Relaxed structures: amorphous Si50La34Ti16 oxide

A learned potential made each cell by melting and quenching, and DFT then relaxed it at 0 K.

A cell of the glass, with its volume free (La12O66Si18Ti6), relaxed in r2SCAN+rVV10:
102
Lattice="11.2223 0 0 0 11.2223 0 0 0 11.2223" pbc="T T T"
O 1.466 10.084 0.024
O 10.662 3.399 0.281
La 2.899 8.137 0.338
O 9.045 1.308 0.362
Si 10.603 1.841 0.428
O 2.836 2.99 0.532
O 9.169 7.22 0.669
O 6.707 4.578 1.145
O 6.567 7.737 1.114
O 8.461 10.243 1.299
O 0.287 5.692 1.41
O 3.532 5.943 1.399
O 5.597 10.624 1.444
La 9.181 4.857 1.606
La 10.729 9.004 1.574
Si 3.715 2.29 1.71
O 5.343 2.309 1.707
Ti 2.359 4.746 1.651
O 11.135 1.308 1.866
O 3.266 0.739 1.954
La 7.182 1.001 2.205
O 1.35 7.82 2.435
Si 4.295 10.779 2.414
O 3.581 9.361 2.456
O 3.368 3.429 2.847
Si 6.609 7.397 2.768
O 8.086 3.238 3.048
O 7.715 6.279 3.112
La 5.647 4.383 3.219
O 5.227 6.741 3.289
Si 10.774 0.821 3.358
Ti 0.352 6.436 3.359
O 1.971 5.38 3.504
O 6.798 8.854 3.483
O 10.907 10.452 3.452
O 10.272 5.111 3.635
O 5.055 0.172 3.743
O 10.208 7.777 3.671
O 9.207 1.069 3.881
La 3.226 7.737 4.159
O 0.519 1.586 4.411
Ti 8.369 2.769 4.734
O 6.718 1.815 4.789
Si 6.41 8.986 5.114
Si 5.737 0.545 5.196
La 9.38 9.911 5.247
La 9.06 6.312 5.301
O 0.774 6.57 5.339
O 7.428 4.371 5.404
O 4.863 8.877 5.384
O 6.877 10.578 5.404
O 4.655 3.997 5.489
O 9.968 2.979 5.724
O 1.729 9.073 5.685
O 7.614 8.134 5.772
Si 11.22 1.921 5.942
La 2.268 4.5 5.969
O 4.656 0.759 6.314
Si 0.795 7.905 6.288
O 3.3 6.63 6.471
O 10.491 8.356 6.502
O 10.554 0.562 6.58
Ti 6.043 4.043 6.608
O 1.346 2.302 6.737
La 2.78 10.89 7.075
O 6.879 2.719 7.609
O 9.675 6.18 7.646
O 8.988 9.999 7.711
O 5.741 5.392 7.788
O 1.305 7.486 7.82
Si 3.006 7.5 7.814
O 0.53 4.459 8.042
O 3.413 9.015 8.044
O 3.465 4.128 8.163
Ti 9.944 0.033 8.353
O 9.177 3.811 8.504
Si 10.297 4.954 8.484
O 0.483 10.395 8.686
Si 7.996 2.758 8.791
Si 4.453 5.243 8.801
O 8.782 1.352 8.867
La 10.103 8.14 8.938
O 3.639 6.642 9.083
O 2.481 0.651 9.305
La 1.862 3.059 9.523
O 10.437 5.626 10.016
Si 1.258 11.067 10.005
O 7.271 3.249 10.169
O 5.041 4.735 10.231
O 7.58 8.527 10.177
O 9.753 10.32 10.22
O 0.268 1.16 10.44
O 7.434 5.914 10.386
O 7.07 11.167 10.538
O 4.695 9.204 10.552
Si 6.553 4.576 10.784
O 1.801 5.136 10.793
O 0.61 7.599 10.788
Si 0.465 5.997 11.013
Si 8.589 11.003 11.081
Si 7.729 7.297 11.193
Ti 6.217 9.614 11.158

A cell of the glass, with its volume free (La12O64Si18Ti5), relaxed in r2SCAN+rVV10:
99
Lattice="11.1906 0 0 0 11.1906 0 0 0 11.1906" pbc="T T T"
La 2.952 8.714 0.085
Si 8.276 3.617 0.201
Si 10.193 10.599 0.245
O 5.76 1.519 0.446
La 2.679 2.127 0.408
La 10.889 6.86 0.429
O 6.77 6.559 0.593
O 9.711 3.04 0.677
O 8.673 10.218 0.755
Si 5.945 7.889 1.119
O 1.714 7.134 1.286
O 7.32 3.774 1.512
O 11.085 11.085 1.529
La 5.226 4.776 1.578
O 4.333 0.032 1.812
Si 10.634 3.464 1.929
O 4.683 7.206 1.868
Si 5.301 1.354 1.972
O 0.003 4.959 1.999
O 0.658 2.334 2.057
O 9.548 8.039 2.102
O 6.901 8.766 2.092
Si 8.475 9.261 2.062
O 4.342 2.657 2.197
O 2.712 9.278 2.469
Si 0.546 0.813 2.677
O 2.113 0.544 2.975
Si 3.342 10.653 2.969
O 6.411 1.135 3.104
O 9.83 3.226 3.324
La 2.778 7.16 3.41
O 8.698 10.113 3.407
O 3.929 5.002 3.678
O 6.521 5.347 3.92
O 10.96 0.621 4.043
La 7.649 2.988 4
O 4.201 10.524 4.319
La 10.079 8.56 4.617
La 11.019 4.612 4.836
O 9.351 6.285 4.807
La 6.742 10.55 4.756
O 0.899 6.849 4.874
O 7.644 8.256 4.898
Ti 7.606 6.509 4.971
O 8.475 1.061 5.052
Ti 4.962 5.081 5.086
Si 10.019 0.705 5.374
O 4.335 6.906 5.41
O 5.707 3.298 5.488
O 1.852 3.89 5.481
O 2.187 8.794 5.997
O 9.016 3.882 6.073
O 10.177 10.466 6.097
O 10.678 1.923 6.271
Si 1.242 7.535 6.345
O 6.482 6.256 6.435
O 5.705 0.767 6.478
O 3.572 2.15 6.603
La 3.52 10.59 6.571
Si 5.239 2.293 6.708
Si 5.241 7.362 6.71
O 5.562 8.963 6.659
Si 2.735 3.578 6.75
O 3.99 4.67 6.943
O 10.997 8.02 6.916
Si 9.616 2.85 7.152
O 1.876 6.416 7.342
O 8.559 1.837 7.803
O 5.588 3.023 8.148
O 1.92 3.553 8.138
O 1.824 0 8.239
O 4.809 6.992 8.209
O 10.487 3.537 8.341
La 10.951 9.83 8.406
O 8.569 10.339 8.569
Ti 4.766 4.994 8.833
Si 1.881 6.404 8.973
La 6.416 9.308 9.011
O 3.992 10.026 8.976
Si 0.674 3.812 9.149
Ti 8.353 0.808 9.261
Si 2.971 0.031 9.406
O 6.525 0.505 9.367
O 6.427 5.414 9.445
O 0.622 5.444 9.479
O 3.836 1.416 9.566
O 3.208 5.7 9.616
O 1.535 7.86 9.554
O 8.046 7.592 9.71
Ti 5.678 2.135 9.927
O 7.644 2.662 10.245
O 9.979 0.538 10.282
Si 7.515 6.235 10.316
O 0.984 3.048 10.502
O 4.713 3.776 10.507
O 8.656 5.139 10.794
O 10.873 9.28 10.802
O 2.31 11.02 10.878
O 5.395 8.736 11.069

A cell of the glass, with its volume free (La12O64Si17Ti6), relaxed in r2SCAN+rVV10:
99
Lattice="11.1945 0 0 0 11.1945 0 0 0 11.1945" pbc="T T T"
La 9.377 9.189 0.132
O 7.488 10.97 0.123
O 3.669 8.259 0.242
O 11.193 5.527 0.346
O 0.436 1.762 0.42
O 2.502 4.782 0.417
O 2.11 10.67 0.518
O 2.968 2.055 0.849
Si 1.742 0.967 0.976
Ti 9.465 5.95 0.958
Ti 1.972 8.813 0.956
O 8.821 4.315 1.219
Si 1.355 5.48 1.336
O 5.517 6.601 1.313
O 10.29 10.679 1.516
Si 7.152 0.272 1.618
O 7.578 1.849 1.776
O 1.588 6.995 1.866
O 5.594 0.161 2.025
O 6.144 4.157 2.059
O 9.301 7.295 2.136
La 10.395 2.706 2.26
Si 5.294 5.496 2.468
O 1.447 0.916 2.602
O 0.896 4.487 2.564
O 8.006 10.449 2.601
O 1.135 9.396 2.726
O 3.781 5.193 2.8
O 3.342 10.339 2.886
Si 9.656 10.666 2.976
Ti 7.024 2.966 3.305
Si 4.869 10.614 3.27
Si 1.842 10.715 3.359
O 9.865 0.907 3.678
O 6.116 6.035 3.844
O 5.59 9.28 3.751
O 8.56 3.428 3.928
La 7.735 8.298 4.028
O 9.901 9.451 3.985
La 0.369 7.691 4.153
O 7.027 1.336 4.326
La 2.638 4.017 4.291
O 5.288 3.184 4.515
O 4.643 0.358 4.612
O 1.046 2.45 4.872
O 1.495 10.985 4.923
O 2.838 8.209 5.056
Ti 5.675 1.694 5.437
O 1.611 5.888 5.422
Si 5.692 6.109 5.426
O 9.372 7.2 5.404
O 4.104 5.774 5.599
O 7.556 10.142 5.679
Si 1.156 1.159 5.821
La 8.973 1.391 5.785
Si 2.833 6.853 5.898
O 6.15 7.551 5.946
La 4.793 9.524 6.181
O 6.443 5.131 6.454
O 7.215 2.681 6.657
O 0.171 8.259 6.714
O 11.032 1.041 6.755
O 2.428 1.305 6.874
Si 9.872 7.661 6.863
O 5.357 0.76 7.087
Si 7.746 9.95 7.263
Si 6.551 3.89 7.481
O 3.083 7.185 7.467
O 8.877 8.788 7.584
O 8.184 0.225 7.811
O 5.03 3.239 7.825
O 3.213 10.061 7.753
O 9.714 6.517 7.999
O 6.451 9.346 8.015
Si 2.714 0.341 8.193
Si 5.171 1.654 8.44
La 1.464 8.711 8.613
O 7.132 4.559 8.823
La 7.122 7.131 8.799
La 3.255 5.224 8.892
O 1.371 0.012 8.999
O 10.577 4.094 8.965
O 3.809 1.12 9.106
O 1.168 6.31 9.144
La 11.167 1.866 9.307
Ti 10.686 5.724 9.434
O 6.382 1.607 9.485
Ti 8.151 0.603 9.724
O 2.131 3.195 9.671
O 4.931 6.525 9.846
O 9.668 10.782 9.79
O 8.861 2.136 10.178
O 9.025 6.604 10.51
O 4.558 3.672 10.601
O 6.528 8.224 10.795
Si 3.045 3.303 11.017
La 6.902 3.514 10.967
O 0.68 8.552 10.961
Si 5.116 7.497 11.175

A cell of the glass, with its volume free (La12O66Si18Ti6), relaxed in r2SCAN+rVV10:
102
Lattice="11.1763 0 0 0 11.1763 0 0 0 11.1763" pbc="T T T"
O 4.989 3.686 0
O 1.756 3.324 0.127
O 0.495 7.545 0.152
Si 4.48 7.854 0.477
O 9.058 7.54 0.614
O 8.292 0.098 0.666
O 10.628 1.312 0.749
Si 7.954 4.3 0.75
O 1.843 0.267 0.898
O 4.736 6.251 0.872
Ti 7.215 1.719 1.074
Si 9.559 0.491 1.681
La 3.267 2.006 1.683
O 9.077 4.946 1.731
O 6.968 3.533 1.822
La 0.668 4.72 1.883
O 4.44 8.704 1.897
O 7.116 8.909 2.038
La 1.38 9.298 2.114
O 5.721 1.399 2.337
O 8.599 1.547 2.498
O 10.27 10.503 2.531
O 2.761 4.049 2.564
La 8.569 7.091 2.847
Si 5.734 9.053 2.832
O 1.973 7.007 2.899
O 2.968 10.667 3.239
O 10.728 3.112 3.285
O 10.621 7.776 3.266
O 5.702 10.396 3.723
Si 5.653 0.826 3.838
O 1.481 1.485 3.777
La 8.327 3.579 3.79
La 3.726 5.657 3.836
O 5.725 7.828 3.938
Si 2.69 0.533 4.397
O 4.194 1.385 4.428
Si 0.099 2.125 4.433
O 6.317 4.869 4.382
O 0.913 5.263 4.447
Ti 0.994 7.231 4.542
O 9.278 5.529 4.641
O 1.167 9.177 4.617
O 6.84 1.379 4.815
O 10.102 1.05 4.944
La 10.138 9.656 4.972
O 7.894 7.742 5.441
Si 6.266 7.897 5.494
O 2.528 7.142 5.639
O 2.932 4.149 5.662
O 0.534 2.953 5.76
Si 1.328 4.371 5.753
O 2.368 0.37 5.938
Ti 8.374 1.258 5.913
O 10.659 7.46 5.918
Si 6.2 5.105 5.981
O 8.659 2.954 6.148
O 5.457 6.609 6.112
Ti 9.206 6.358 6.197
O 5.766 9.231 6.202
O 8.373 10.481 6.395
O 5.212 4.12 6.724
O 7.558 5.331 6.808
La 2.276 9.377 6.837
La 3.987 2.131 7.049
O 1.074 5.176 7.128
O 11.151 10.007 7.286
O 4.344 10.961 7.592
La 3.49 5.823 7.73
Si 5.177 9.599 7.711
O 7.815 1.208 7.771
O 9.743 5.573 7.828
Si 7.941 10.763 7.942
O 4.177 8.383 8.056
La 8.25 3.612 8.441
O 6.628 9.926 8.488
O 2.536 3.364 8.569
Ti 0.042 4.947 8.727
O 5.686 2.641 8.75
O 10.582 3.363 8.833
Ti 10.779 9.525 8.949
O 1.366 8.607 9.027
O 9.03 10.392 9.045
O 4.981 5.699 9.433
O 9.849 7.944 9.4
O 1.792 6.066 9.541
O 1.109 1.33 9.724
Si 2.151 2.581 9.913
Si 5.129 2.342 10.188
Si 1.717 7.528 10.191
O 3.59 1.767 10.29
O 10.361 5.498 10.476
O 0.003 10.29 10.609
Si 10.175 7.069 10.745
O 5.599 8.423 10.705
La 7.679 9.223 10.823
Si 5.402 5.262 10.88
O 6.005 1.214 10.962
O 8.214 2.993 10.981
Si 0.614 0.547 11.062
O 7.056 5.376 11.077
O 2.943 8.03 11.137

A cell of the glass, with its volume free (La12O64Si18Ti5), relaxed in r2SCAN+rVV10:
99
Lattice="11.0887 0 0 0 11.0887 0 0 0 11.0887" pbc="T T T"
O 3.286 9.553 0.026
O 7.155 2.7 0.427
Si 10.167 5.072 0.364
Si 4.772 5.638 0.38
O 7.359 10.78 0.378
O 8.55 5.366 0.54
O 11.02 0.953 0.623
La 1.644 7.731 0.615
O 10.115 3.468 0.793
Si 7.703 6.774 0.833
La 9.651 10.217 0.823
O 6.171 6.229 0.991
O 5.137 0.272 1.066
O 4.023 4.722 1.447
O 0.003 5.88 1.443
Si 6.652 0.295 1.81
O 1.23 9.557 2.135
La 2.773 0.445 2.213
O 8.213 7.49 2.158
O 8.234 0.772 2.261
La 7.952 3.134 2.398
O 6.606 10 2.77
O 6.064 1.47 3.021
O 10.008 9.883 3.225
O 9.227 4.92 3.293
Ti 10.961 5.347 3.318
La 3.231 4.832 3.453
O 1.462 6.67 3.467
Si 0.502 9.98 3.549
O 4.002 10.15 3.513
O 3.545 2.273 3.657
O 0.953 3.979 3.761
O 0.986 0.402 3.912
O 5.64 3.937 3.851
Si 5.467 9.706 3.916
Si 5.13 2.359 3.994
O 5.626 8.083 4.232
La 8.016 6.71 4.368
La 8.418 10.948 4.518
O 8.918 2.154 4.662
O 10.477 6.601 4.75
O 0.864 8.956 4.775
Si 0.868 7.354 4.854
O 3.524 6.653 5.089
O 6.113 10.468 5.213
Si 4.88 7.396 5.545
O 5.54 2.177 5.576
La 1.089 2.282 5.585
O 8.716 8.482 5.631
O 7.632 4.268 5.673
O 3.833 4.257 5.802
O 5.925 6.137 5.831
Si 8.797 3.147 5.931
Ti 5.755 4.226 5.923
O 10.181 3.881 6.264
O 1.353 6.838 6.325
O 2.747 0.716 6.561
Ti 2.714 5.498 6.64
O 4.647 8.456 6.719
O 10.782 1.079 7.02
O 1.519 4.29 7.041
O 8.707 10.598 6.97
La 5.28 0.363 7.082
Si 8.884 8.985 7.152
O 8.311 2.291 7.277
O 5.646 3.859 7.818
La 10.66 5.658 7.752
Si 2.207 0.111 7.949
O 10.278 8.383 7.877
O 1.217 9.936 8.017
Ti 9.415 0.994 8.065
O 7.694 8.411 8.067
O 3.662 5.648 8.226
O 8.35 5.838 8.532
O 3.612 10.745 8.693
Si 4.447 4.344 8.813
O 1.566 1.295 8.85
Si 0.486 8.76 8.868
O 3.398 3.138 9.027
Si 7.493 7.12 9.042
La 4.092 8.068 8.955
O 6.62 1.158 9.088
O 5.935 6.833 9.146
O 1.527 7.537 9.094
O 8.753 10.738 9.471
O 9.857 2.206 9.586
La 7.527 3.484 9.583
O 5.822 9.953 9.624
Si 2.37 2.239 9.885
Si 7.167 10.912 9.853
O 10.711 5.32 9.994
O 5.178 4.602 10.233
O 0.051 9.099 10.399
O 1.197 3.037 10.644
O 7.977 7.648 10.567
Ti 4.312 10.849 10.579
O 3.185 1.303 10.918
Si 10.819 2.318 10.914
O 3.727 6.793 11.025

A cell of the glass, with its volume free (La12O64Si17Ti6), relaxed in r2SCAN+rVV10:
99
Lattice="10.9884 0 0 0 10.9884 0 0 0 10.9884" pbc="T T T"
La 2.042 1.857 0.034
O 5.761 6.413 0.046
O 8.52 5.108 0.151
O 9.021 2.304 0.266
O 9.103 7.501 0.302
Si 8.214 8.813 0.42
Si 3.893 9.915 0.656
Si 9.793 5.897 0.805
O 5.19 10.772 1.077
O 10.674 4.376 1.205
O 0.039 10.199 1.209
Si 9.818 3.018 1.453
O 6.423 4.281 1.51
O 3.075 3.574 1.697
O 0.019 1.963 1.948
O 2.729 6.871 1.941
O 7.801 9.324 1.888
O 3.305 9.483 2.154
O 6.615 1.788 2.315
La 4.926 5.96 2.3
O 9.888 6.353 2.369
Ti 10.623 0.288 2.639
Si 7.09 3.284 2.608
O 8.736 3.435 2.661
Si 2.854 8.143 2.996
La 0.993 5.721 3.153
O 6.821 7.174 3.161
Si 2.951 3.29 3.264
Si 7.541 8.642 3.369
La 5.122 0.297 3.462
O 9.045 0.579 3.573
O 3.423 1.853 3.799
O 1.456 8.157 3.796
O 1.456 3.516 3.874
O 4.143 7.693 3.878
O 0.695 10.929 3.95
O 6.658 3.898 4.128
O 3.801 4.539 4.076
O 8.912 8.359 4.169
O 6.511 9.576 4.184
La 8.488 5.887 4.362
Si 8.847 0.961 5.143
O 10.623 6.218 5.183
O 3.897 10.354 5.334
O 7.421 1.767 5.35
La 10.876 8.863 5.413
La 1.479 1.675 5.475
Si 7.262 3.368 5.645
O 2.12 5.809 5.627
Si 3.519 4.991 5.672
O 8.67 4.078 5.836
O 10.112 1.625 5.897
La 5.352 8.216 5.851
O 8.593 10.556 5.939
O 4.715 5.894 6.23
O 7.204 6.657 6.404
O 1.416 10.371 6.517
O 3.339 3.664 6.594
Si 2.949 9.917 6.554
Ti 0.547 5.684 6.659
O 0.734 3.835 6.849
O 3.044 8.316 6.799
O 6.353 3.803 6.936
O 4.986 1.671 7.126
O 6.283 10.294 7.338
O 0.335 7.449 7.405
Si 7.946 10.474 7.452
Ti 6.193 5.699 7.599
Si 5.091 0.289 7.939
O 1.567 1.784 7.913
O 8.563 9.08 7.879
O 3.699 10.431 7.957
Ti 2.237 3.394 8.095
O 8.28 0.785 8.35
La 10.079 2.337 8.309
O 10.306 5.146 8.388
O 5.38 7.438 8.539
Ti 5.286 2.896 8.602
O 1.878 5.594 8.687
La 9.315 7.298 8.816
O 7.515 5.714 8.93
La 2.176 8.107 8.945
O 5.232 4.736 9.005
O 5.442 0.869 9.401
O 3.551 2.855 9.362
Si 0.53 5.114 9.488
O 0.849 3.545 9.748
O 0.23 9.03 9.742
O 6.732 3.034 9.878
O 0.044 0.749 9.998
Si 5.592 7.747 10.108
Ti 6.827 4.818 10.434
O 6.899 8.696 10.434
O 0.079 6.177 10.644
Si 10.669 10.287 10.592
O 4.271 8.566 10.707
O 8.981 10.084 10.701
O 2.741 10.676 10.848
La 7.147 0.928 10.968
